Relaxed structures: In0.5625Ga0.4375As/In0.125Al0.1875Ga0.6875As0.4375Sb0.5625 on InP(001)

Each layer is strained to the substrate's lattice, and an alloy is one quasirandom cell.

Bulk In0.125Al0.1875Ga0.6875As0.4375Sb0.5625, strained in its (001) plane (3 Al, 7 As, 11 Ga, 2 In and 9 Sb atoms), relaxed in r2SCAN+rVV10:
32
Lattice="8.3226 0 0 0 8.3226 0 0 0 12.0814" pbc="T T T"
Ga 4.228 4.193 0.695
Ga 4.222 8.304 0.705
In 8.227 4.297 0.776
Al 8.212 8.194 0.782
Sb 2.094 8.269 2.234
As 6.195 8.281 2.207
Sb 2.183 4.199 2.332
As 6.104 4.195 2.282
Al 6.208 2.067 3.563
Ga 6.133 6.248 3.691
Ga 2.091 2.035 3.788
Ga 2.216 6.279 3.885
Sb 8.301 6.257 5.236
Sb 4.212 2.05 5.286
Sb 8.256 2.055 5.255
As 4.216 6.279 5.26
Ga 4.163 4.286 6.683
Ga 0.017 4.169 6.791
Ga 4.255 8.202 6.784
Al 8.22 8.3 6.896
Sb 6.215 4.272 8.265
As 6.197 8.185 8.27
Sb 2.137 8.3 8.344
Sb 2.129 4.198 8.357
In 6.13 1.983 9.767
Ga 2.241 2.076 9.906
Ga 6.214 6.322 9.871
Ga 2.105 6.267 9.989
Sb 0.062 1.997 11.345
As 8.274 6.356 11.258
As 4.147 2.078 11.448
As 4.204 6.261 11.355

A superlattice of the two layers (5 Al, 34 As, 27 Ga, 16 In and 14 Sb atoms), relaxed in r2SCAN:
96
Lattice="8.3226 0 0 0 8.3226 0 0 0 35.8394" pbc="T T T"
Ga 4.209 4.246 0.72
In 8.274 4.172 0.775
In 4.203 8.24 0.814
In 8.264 8.301 0.839
As 2.184 4.263 2.147
As 6.134 4.174 2.28
As 2.079 8.221 2.337
As 6.224 0.001 2.469
In 2.108 2.142 3.709
Ga 6.2 2.148 3.73
Ga 2.089 6.178 3.688
Ga 6.222 6.187 3.727
As 8.214 2.19 5.145
As 4.15 6.15 5.081
As 8.321 6.136 5.055
As 4.26 2.179 5.208
Ga 4.189 4.207 6.584
Ga 8.283 4.196 6.563
In 4.191 8.285 6.604
In 8.278 8.295 6.586
As 2.071 4.169 7.88
As 6.242 4.268 7.999
As 2.079 0.013 8.102
As 6.229 8.223 8.22
In 2.097 2.163 9.566
In 6.23 2.151 9.582
In 2.095 6.18 9.558
Ga 6.233 6.177 9.566
As 8.222 6.206 10.99
As 0.01 2.102 11.117
As 4.266 6.113 11.059
As 4.156 2.221 11.182
In 4.188 8.292 12.531
Ga 4.198 4.206 12.634
In 8.302 4.199 12.648
In 8.286 8.274 12.59
As 6.149 4.165 14.149
As 2.187 4.275 14.078
As 2.103 8.21 14.093
As 6.209 0.002 14.174
In 2.115 2.076 15.538
Ga 6.206 2.082 15.516
Ga 6.202 6.244 15.508
Ga 2.132 6.248 15.551
As 8.299 6.31 16.832
As 8.201 2.012 16.939
As 4.285 2.082 17.033
As 4.199 6.244 16.969
Al 8.192 8.285 18.306
Ga 4.259 4.175 18.37
In 8.232 4.203 18.386
Ga 4.275 8.311 18.364
Sb 2.078 8.316 19.794
As 6.244 8.281 19.842
As 6.137 4.195 19.935
Sb 2.183 4.159 19.951
Al 6.219 2.062 21.196
Ga 6.169 6.253 21.325
Ga 2.094 2.018 21.428
Ga 2.198 6.296 21.434
As 4.201 6.285 22.838
Sb 4.218 2.047 22.91
Sb 8.26 2.051 22.886
Sb 0.004 6.261 22.86
Ga 4.159 4.297 24.288
Ga 0.029 4.17 24.406
Ga 4.245 8.193 24.39
Al 8.22 8.298 24.516
Sb 6.218 4.276 25.87
As 6.191 8.178 25.874
Sb 2.13 4.196 25.975
Sb 2.133 8.298 25.958
In 6.14 1.977 27.373
Ga 2.237 2.071 27.52
Ga 6.214 6.324 27.48
Ga 2.096 6.267 27.6
As 8.268 6.366 28.88
Sb 0.064 1.979 28.973
As 4.147 2.067 29.045
As 4.2 6.258 28.951
Ga 4.224 4.188 30.359
Ga 4.21 8.295 30.386
In 8.208 4.296 30.459
Al 8.219 8.185 30.516
As 6.164 8.277 31.899
Sb 2.183 4.216 31.988
As 6.083 4.184 31.958
Sb 2.122 8.248 31.967
Al 6.176 2.063 33.252
Ga 6.089 6.236 33.368
Ga 2.112 2.069 33.45
Ga 2.256 6.236 33.621
Sb 8.268 6.254 34.842
Sb 8.261 2.058 34.856
Sb 4.197 2.134 34.998
As 4.248 6.184 35.033
